Relaxed structures from a DFT study of HfCp(NMe2)3 adsorbed on 4H-SiC(0001), with one H on each top Si atom

They can include metastable forms and reference structures, such as a clean host or a free molecule. Learned potentials proposed many of the starting structures, and made any amorphous part.

A slab (C59H47HfN3Si48), relaxed in r2SCAN+rVV10 with the first 36 atoms held:
158
Lattice="10.6518 0 0 -5.3259 9.2248 0 0 0 35" pbc="T T F"
H 0 0 5
H 5.326 0 5
H 2.663 1.537 5
H 7.989 1.537 5
H 0 3.075 5
H 5.326 3.075 5
H -2.663 4.612 5
H 2.663 4.612 5
H 0 6.15 5
H 5.326 6.15 5
H -2.663 7.687 5
H 2.663 7.687 5
C 0 0 6.098
C 5.326 0 6.098
C 2.663 1.537 6.098
C 7.989 1.537 6.098
C 0 3.075 6.098
C 5.326 3.075 6.098
C -2.663 4.612 6.098
C 2.663 4.612 6.098
C 0 6.15 6.098
C 5.326 6.15 6.098
C -2.663 7.687 6.098
C 2.663 7.687 6.098
Si 3.551 0 6.729
Si 8.877 0 6.729
Si 0.888 1.537 6.729
Si 6.213 1.537 6.729
Si -1.775 3.075 6.729
Si 3.551 3.075 6.729
Si 0.888 4.612 6.729
Si 6.213 4.612 6.729
Si -1.775 6.15 6.729
Si 3.551 6.15 6.729
Si -4.438 7.687 6.729
Si 0.888 7.687 6.729
C 3.551 0 8.617
C 8.877 0 8.617
C 0.888 1.537 8.617
C 6.214 1.537 8.617
C -1.775 3.075 8.617
C 3.551 3.075 8.617
C 0.888 4.612 8.617
C 6.214 4.612 8.617
C 3.551 6.15 8.617
C -1.775 6.15 8.617
C -4.438 7.687 8.617
C 0.888 7.687 8.617
Si 0 0 9.246
Si 5.327 0 9.246
Si 2.663 1.538 9.246
Si 7.989 1.537 9.246
Si 0 3.075 9.246
Si 5.326 3.075 9.246
Si -2.663 4.612 9.245
Si 2.663 4.612 9.246
Si 0 6.15 9.245
Si 5.326 6.15 9.246
Si -2.663 7.687 9.246
Si 2.663 7.688 9.246
C 0.001 0 11.129
C 5.327 0 11.13
C 2.663 1.538 11.129
C 7.989 1.537 11.13
C 0 3.075 11.13
C 5.326 3.075 11.129
C -2.662 4.612 11.129
C 2.663 4.612 11.13
C 5.326 6.149 11.129
C 0 6.15 11.128
C -2.663 7.688 11.13
C 2.664 7.688 11.129
Si 1.776 0.001 11.764
Si 7.102 0 11.766
Si -0.887 1.537 11.763
Si 4.439 1.538 11.764
Si 1.776 3.074 11.765
Si 7.101 3.075 11.763
Si -0.887 4.613 11.764
Si 4.439 4.612 11.765
Si -3.551 6.149 11.763
Si 1.775 6.15 11.761
Si -0.887 7.688 11.764
Si 4.439 7.687 11.764
C 1.775 0.001 13.656
C 7.102 0 13.661
C -0.887 1.537 13.655
C 4.439 1.537 13.655
C 1.776 3.074 13.659
C 7.102 3.076 13.654
C -0.887 4.613 13.657
C 4.439 4.612 13.658
C -3.551 6.149 13.655
C 1.774 6.151 13.65
C -0.887 7.688 13.657
C 4.44 7.687 13.656
Si 0 0 14.272
Si 5.325 0.002 14.277
Si 2.666 1.537 14.276
Si 7.99 1.541 14.271
Si -0.001 3.075 14.273
Si 5.327 3.073 14.276
Si -2.663 4.612 14.274
Si 2.662 4.615 14.268
Si 5.327 6.149 14.275
Si 0.001 6.15 14.27
Si -2.664 7.686 14.268
Si 2.665 7.684 14.271
H -0.001 0.002 15.764
H 5.316 0.008 15.768
H 2.676 1.531 15.768
H 7.996 1.555 15.761
H -0.008 3.073 15.764
H 5.333 3.062 15.766
H -2.664 4.613 15.765
H 2.656 4.63 15.756
H 0.008 6.15 15.763
H 5.328 6.151 15.766
H -2.672 7.681 15.757
H 2.671 7.665 15.76
H 7.496 0.073 17.383
H 1.861 3.189 17.422
H 4.085 4.139 17.548
H -1.097 7.687 17.556
H -3.367 9.086 17.722
H 1.005 8.125 17.998
C 1.674 8.932 18.293
H 7.64 2.314 18.39
C 1.981 2.841 18.458
C -1.594 7.975 18.47
H 1.355 1.959 18.588
C 4.163 3.763 18.577
C -2.797 8.707 18.557
N 3.364 2.564 18.77
H 5.222 3.576 18.773
H 2.465 8.503 18.929
N 6.296 0.772 18.974
H 1.578 3.638 19.105
H 3.84 4.575 19.247
C 7.246 1.828 19.296
Hf 4.339 0.966 19.598
H 8.11 1.421 19.845
C -1.154 7.691 19.787
H 6.79 2.593 19.927
C -3.103 8.884 19.927
H -0.255 7.156 20.055
H 1.374 0.195 20.328
C -2.091 8.249 20.689
N 4.697 1.794 21.429
H 3.243 3.3 21.391
H 6.212 0.394 21.832
H -2.037 8.211 21.766
C 3.932 2.826 22.092
C 5.627 1.163 22.343
H 4.589 3.604 22.507
H 6.335 1.895 22.761
H 3.341 2.427 22.932
H 5.115 0.689 23.196

A slab (C59H47HfN3Si48), relaxed in r2SCAN+rVV10 with the first 36 atoms held:
158
Lattice="10.6518 0 0 -5.3259 9.2248 0 0 0 35" pbc="T T F"
H 0 0 5
H 5.326 0 5
H 2.663 1.537 5
H 7.989 1.537 5
H 0 3.075 5
H 5.326 3.075 5
H -2.663 4.612 5
H 2.663 4.612 5
H 0 6.15 5
H 5.326 6.15 5
H -2.663 7.687 5
H 2.663 7.687 5
C 0 0 6.098
C 5.326 0 6.098
C 2.663 1.537 6.098
C 7.989 1.537 6.098
C 0 3.075 6.098
C 5.326 3.075 6.098
C -2.663 4.612 6.098
C 2.663 4.612 6.098
C 0 6.15 6.098
C 5.326 6.15 6.098
C -2.663 7.687 6.098
C 2.663 7.687 6.098
Si 3.551 0 6.729
Si 8.877 0 6.729
Si 0.888 1.537 6.729
Si 6.213 1.537 6.729
Si -1.775 3.075 6.729
Si 3.551 3.075 6.729
Si 0.888 4.612 6.729
Si 6.213 4.612 6.729
Si -1.775 6.15 6.729
Si 3.551 6.15 6.729
Si -4.438 7.687 6.729
Si 0.888 7.687 6.729
C 3.55 0 8.617
C 8.877 0 8.617
C 0.887 1.537 8.617
C 6.214 1.537 8.616
C -1.775 3.075 8.617
C 3.55 3.075 8.617
C 0.887 4.612 8.617
C 6.213 4.612 8.617
C -1.776 6.15 8.617
C 3.551 6.15 8.617
C -4.439 7.687 8.617
C 0.888 7.687 8.617
Si 0 0 9.246
Si 5.326 0 9.245
Si 2.662 1.538 9.246
Si 7.989 1.537 9.245
Si 0 3.075 9.247
Si 5.326 3.075 9.245
Si -2.663 4.612 9.246
Si 2.662 4.612 9.246
Si 0 6.149 9.245
Si 5.326 6.15 9.246
Si -2.663 7.687 9.246
Si 2.663 7.687 9.246
C -0.001 0 11.129
C 5.326 0 11.129
C 2.662 1.538 11.13
C 7.989 1.537 11.129
C 0 3.075 11.131
C 5.326 3.074 11.127
C -2.664 4.613 11.13
C 2.662 4.612 11.129
C -0.001 6.149 11.128
C 5.326 6.15 11.129
C -2.664 7.687 11.129
C 2.663 7.687 11.129
Si 1.774 0 11.764
Si 7.101 0 11.763
Si -0.888 1.537 11.765
Si 4.438 1.537 11.762
Si 1.775 3.075 11.767
Si 7.101 3.074 11.762
Si -0.888 4.613 11.764
Si 4.438 4.612 11.76
Si -3.551 6.15 11.765
Si 1.774 6.15 11.763
Si -0.889 7.687 11.762
Si 4.438 7.688 11.765
C 4.437 4.612 13.649
C 1.774 0 13.654
C 7.101 0 13.655
C 4.438 1.537 13.655
C 9.763 1.537 13.657
C 1.775 3.075 13.663
C 7.1 3.074 13.654
C -0.889 4.613 13.657
C -3.551 6.151 13.659
C 1.774 6.151 13.654
C -0.888 7.687 13.653
C 4.438 7.687 13.658
Si 0.001 0.001 14.276
Si 2.663 1.534 14.277
Si 7.987 1.537 14.275
Si -0.003 3.075 14.274
Si 5.324 3.076 14.266
Si 2.664 4.616 14.27
Si 7.987 4.611 14.272
Si 5.324 6.147 14.27
Si -0.001 6.151 14.272
Si -2.662 7.69 14.276
Si 2.662 7.688 14.273
Si -0.001 9.224 14.267
H 0.004 0.005 15.767
H 2.671 1.513 15.767
H 7.983 1.537 15.766
H -0.014 3.076 15.765
H 5.323 3.087 15.758
H 2.676 4.636 15.759
H 7.984 4.601 15.762
H 5.313 6.131 15.759
H 0.001 6.153 15.764
H -2.651 7.708 15.766
H 2.658 7.688 15.765
H -0.002 9.219 15.755
H 1.774 3.156 17.337
H 6.296 7.281 17.424
H 5.164 1.589 17.542
H -2.195 6.121 17.5
H 3.437 2.992 17.901
H 0.22 8.196 17.921
C 2.399 3.023 18.231
H -0.02 1.884 18.386
C 5.242 1.096 18.499
C -4.207 7.57 18.474
C -2.133 6.418 18.558
H -4.727 8.519 18.625
C 0.124 8.939 18.699
H 2.263 3.93 18.845
H -1.08 6.461 18.835
N -2.796 7.678 18.8
N 2.027 1.83 18.958
H -2.598 5.606 19.14
H 5.944 6.81 19.096
C 0.61 1.908 19.289
Hf 3.122 0.221 19.638
C 5.145 1.714 19.771
H 0.38 2.848 19.815
H 0.309 1.085 19.939
H 4.973 2.765 19.954
C 0.148 8.697 20.092
H 0.27 7.736 20.572
C 5.291 0.711 20.756
H -3.421 7.136 21.4
N -3.11 9.204 21.45
H 5.255 0.858 21.825
H 2.388 2.035 21.851
C -3.489 7.97 22.1
C 2.112 1.105 22.355
H -4.522 8.018 22.477
H 1.083 1.226 22.727
H -2.846 7.743 22.965
H 2.762 0.991 23.237

A slab (C59H47HfN3Si48), relaxed in r2SCAN+rVV10 with the first 36 atoms held:
158
Lattice="10.6518 0 0 -5.3259 9.2248 0 0 0 35" pbc="T T F"
H 0 0 5
H 5.326 0 5
H 2.663 1.537 5
H 7.989 1.537 5
H 0 3.075 5
H 5.326 3.075 5
H -2.663 4.612 5
H 2.663 4.612 5
H 0 6.15 5
H 5.326 6.15 5
H -2.663 7.687 5
H 2.663 7.687 5
C 0 0 6.098
C 5.326 0 6.098
C 2.663 1.537 6.098
C 7.989 1.537 6.098
C 0 3.075 6.098
C 5.326 3.075 6.098
C -2.663 4.612 6.098
C 2.663 4.612 6.098
C 0 6.15 6.098
C 5.326 6.15 6.098
C -2.663 7.687 6.098
C 2.663 7.687 6.098
Si 3.551 0 6.729
Si 8.877 0 6.729
Si 0.888 1.537 6.729
Si 6.213 1.537 6.729
Si -1.775 3.075 6.729
Si 3.551 3.075 6.729
Si 0.888 4.612 6.729
Si 6.213 4.612 6.729
Si -1.775 6.15 6.729
Si 3.551 6.15 6.729
Si -4.438 7.687 6.729
Si 0.888 7.687 6.729
C 3.551 0 8.617
C 8.877 0 8.617
C 0.888 1.537 8.617
C 6.214 1.538 8.617
C -1.775 3.075 8.616
C 3.551 3.075 8.617
C 0.888 4.612 8.617
C 6.213 4.612 8.617
C 3.551 6.15 8.617
C -1.775 6.15 8.617
C -4.438 7.687 8.617
C 0.888 7.688 8.617
Si 0 0 9.247
Si 5.326 0 9.246
Si 2.663 1.537 9.246
Si 7.989 1.538 9.245
Si 0 3.075 9.246
Si 5.326 3.075 9.246
Si -2.663 4.612 9.245
Si 2.663 4.612 9.246
Si 0 6.15 9.245
Si 5.326 6.15 9.246
Si -2.663 7.688 9.246
Si 2.664 7.688 9.246
C 0 0 11.131
C 5.326 0 11.129
C 2.663 1.538 11.13
C 7.99 1.538 11.128
C 0 3.075 11.129
C 5.326 3.075 11.13
C -2.663 4.612 11.128
C 2.663 4.612 11.129
C 0 6.15 11.129
C 5.325 6.15 11.129
C -2.663 7.688 11.129
C 2.664 7.688 11.129
Si 1.776 0 11.766
Si 7.102 0.001 11.762
Si -0.887 1.538 11.765
Si 4.438 1.538 11.764
Si 1.775 3.075 11.764
Si 7.101 3.075 11.763
Si -0.887 4.613 11.763
Si 4.438 4.613 11.765
Si -3.55 6.15 11.761
Si 1.776 6.15 11.761
Si -0.888 7.688 11.764
Si 4.439 7.687 11.766
C -3.55 6.15 13.648
C 1.776 0 13.659
C 7.103 0.002 13.651
C -0.887 1.538 13.659
C 4.438 1.538 13.657
C 1.774 3.076 13.655
C 7.101 3.075 13.655
C -0.887 4.613 13.656
C 4.438 4.613 13.659
C 1.775 6.151 13.652
C -0.888 7.689 13.658
C 4.439 7.687 13.66
Si 0.001 0 14.279
Si 5.329 0.001 14.271
Si 2.662 1.539 14.273
Si 7.989 1.538 14.273
Si 0 3.076 14.276
Si 5.327 3.075 14.273
Si -2.665 4.615 14.266
Si 2.661 4.613 14.271
Si 5.33 6.149 14.275
Si 0.001 6.152 14.267
Si -2.665 7.684 14.275
Si 2.661 7.688 14.27
H 0.003 0.001 15.77
H 5.346 0.003 15.76
H 2.66 1.547 15.764
H 7.986 1.537 15.764
H 0 3.079 15.767
H 5.331 3.073 15.765
H 2.649 4.616 15.762
H 7.98 4.621 15.754
H 5.356 6.146 15.765
H 0.011 6.155 15.759
H -2.679 7.665 15.765
H 2.645 7.69 15.759
H 4.169 7.262 17.444
H -1.717 9.217 17.39
H 4.304 4.817 17.467
H -1.275 5.492 17.536
H 7.338 3.798 17.886
H -0.993 7.695 17.915
C -1.5 8.592 18.269
H 1.603 0.843 18.468
C 4.59 4.895 18.527
C -1.658 5.154 18.487
C 4.496 7.265 18.494
C 7.92 4.256 18.672
H 5.035 8.2 18.662
H 5.173 4.011 18.785
N 5.323 6.111 18.796
H -0.789 9.164 18.889
N -2.708 8.279 19
H 3.654 4.86 19.108
H 3.587 7.285 19.116
C 1.955 0.3 19.36
Hf -3.51 6.494 19.647
C -1.182 5.538 19.765
H 2.643 0.973 19.894
H 1.099 0.119 20.011
H -0.372 6.226 19.96
C 7.725 4.086 20.062
H 6.967 3.475 20.53
C -1.964 4.875 20.74
H 4.523 6.317 21.393
N 6.461 7.103 21.471
H -1.857 4.964 21.81
H -2.337 7.993 21.904
C 5.2 6.79 22.105
C -3.282 7.747 22.396
H 4.713 7.698 22.492
H -3.705 8.686 22.785
H 5.326 6.108 22.962
H -3.054 7.11 23.266

A slab (C59H47HfN3Si48), relaxed in r2SCAN+rVV10 with the first 36 atoms held:
158
Lattice="10.6518 0 0 -5.3259 9.2248 0 0 0 35" pbc="T T F"
H 0 0 5
H 5.326 0 5
H 2.663 1.537 5
H 7.989 1.537 5
H 0 3.075 5
H 5.326 3.075 5
H -2.663 4.612 5
H 2.663 4.612 5
H 0 6.15 5
H 5.326 6.15 5
H -2.663 7.687 5
H 2.663 7.687 5
C 0 0 6.098
C 5.326 0 6.098
C 2.663 1.537 6.098
C 7.989 1.537 6.098
C 0 3.075 6.098
C 5.326 3.075 6.098
C -2.663 4.612 6.098
C 2.663 4.612 6.098
C 0 6.15 6.098
C 5.326 6.15 6.098
C -2.663 7.687 6.098
C 2.663 7.687 6.098
Si 3.551 0 6.729
Si 8.877 0 6.729
Si 0.888 1.537 6.729
Si 6.213 1.537 6.729
Si -1.775 3.075 6.729
Si 3.551 3.075 6.729
Si 0.888 4.612 6.729
Si 6.213 4.612 6.729
Si -1.775 6.15 6.729
Si 3.551 6.15 6.729
Si -4.438 7.687 6.729
Si 0.888 7.687 6.729
C 3.551 0 8.617
C 8.877 0 8.617
C 0.888 1.537 8.617
C 6.214 1.538 8.617
C -1.775 3.075 8.617
C 3.551 3.075 8.617
C 0.888 4.612 8.617
C 6.214 4.612 8.617
C -1.775 6.15 8.617
C 3.551 6.15 8.617
C -4.438 7.687 8.617
C 0.888 7.687 8.617
Si 0 0 9.245
Si 5.326 0 9.246
Si 2.664 1.537 9.246
Si 7.989 1.537 9.246
Si 0 3.075 9.246
Si 5.326 3.075 9.246
Si -2.663 4.612 9.246
Si 2.664 4.612 9.246
Si 0 6.15 9.245
Si 5.326 6.15 9.246
Si -2.663 7.687 9.246
Si 2.663 7.687 9.246
C -0.001 0 11.128
C 5.326 0.001 11.129
C 2.663 1.537 11.13
C 7.989 1.537 11.129
C 0.001 3.075 11.129
C 5.326 3.075 11.13
C -2.663 4.612 11.13
C 2.664 4.612 11.13
C 0 6.15 11.128
C 5.327 6.15 11.129
C -2.663 7.687 11.129
C 2.663 7.688 11.129
Si 1.775 -0.001 11.762
Si 7.101 0 11.764
Si -0.887 1.538 11.763
Si 4.439 1.538 11.766
Si 1.776 3.075 11.764
Si 7.101 3.075 11.764
Si -0.887 4.612 11.764
Si 4.439 4.613 11.765
Si -3.551 6.149 11.766
Si 1.775 6.15 11.762
Si -0.887 7.688 11.763
Si 4.439 7.687 11.763
C 7.101 0.001 13.656
C -0.888 1.538 13.656
C 4.438 1.538 13.66
C 1.776 3.075 13.657
C 7.102 3.074 13.655
C -0.887 4.612 13.656
C 4.44 4.614 13.657
C -3.55 6.149 13.659
C 1.775 6.15 13.653
C -0.886 7.688 13.654
C 4.438 7.686 13.655
C -3.553 9.223 13.652
Si 5.327 0 14.276
Si 10.65 -0.001 14.27
Si 2.66 1.534 14.271
Si 7.989 1.537 14.273
Si 0.001 3.075 14.273
Si 5.327 3.077 14.276
Si -2.662 4.611 14.273
Si 2.664 4.614 14.269
Si 0 6.15 14.271
Si 5.326 6.151 14.282
Si -2.661 7.689 14.268
Si 2.663 7.687 14.268
H 10.643 0.001 15.76
H 2.646 1.518 15.761
H 7.989 1.536 15.765
H 0.003 3.076 15.765
H 5.337 3.084 15.766
H 2.664 4.622 15.758
H 7.994 4.601 15.763
H 0 6.15 15.763
H 5.322 6.156 15.775
H -2.652 7.699 15.757
H 2.661 7.685 15.757
H 0.002 9.223 15.767
H 3.619 2.744 17.4
H -3.14 6.23 17.478
H 2.004 6.062 17.602
H -4.041 8.475 17.606
H 3.363 8.338 17.948
H 2.426 3.864 18.061
C 3.252 3.206 18.328
H 5.862 2.602 18.405
C -3.446 6.07 18.522
H 7.007 5.002 18.638
C 2.262 6.505 18.553
C -4.324 8.27 18.65
C 2.973 7.71 18.735
H 2.852 2.387 18.947
N 6.041 6.869 18.86
H 5.469 8.894 18.894
N 4.308 3.918 19.015
H -2.583 6.323 19.158
C 5.38 2.98 19.32
H -3.479 8.601 19.274
Hf 4.467 5.861 19.687
C 1.956 5.978 19.833
H 4.993 2.105 19.864
H 6.144 3.444 19.946
H 1.428 5.057 20.032
C 3.116 7.93 20.125
H 3.628 8.758 20.592
C 2.481 6.86 20.805
N 5.32 5.477 21.501
H -3.806 6.91 21.459
H 3.915 3.966 21.897
H 2.422 6.737 21.876
C 6.378 6.214 22.156
C 4.702 4.53 22.405
H 7.157 5.538 22.54
H 5.436 3.803 22.786
H 6.007 6.792 23.018
H 4.254 5.024 23.283
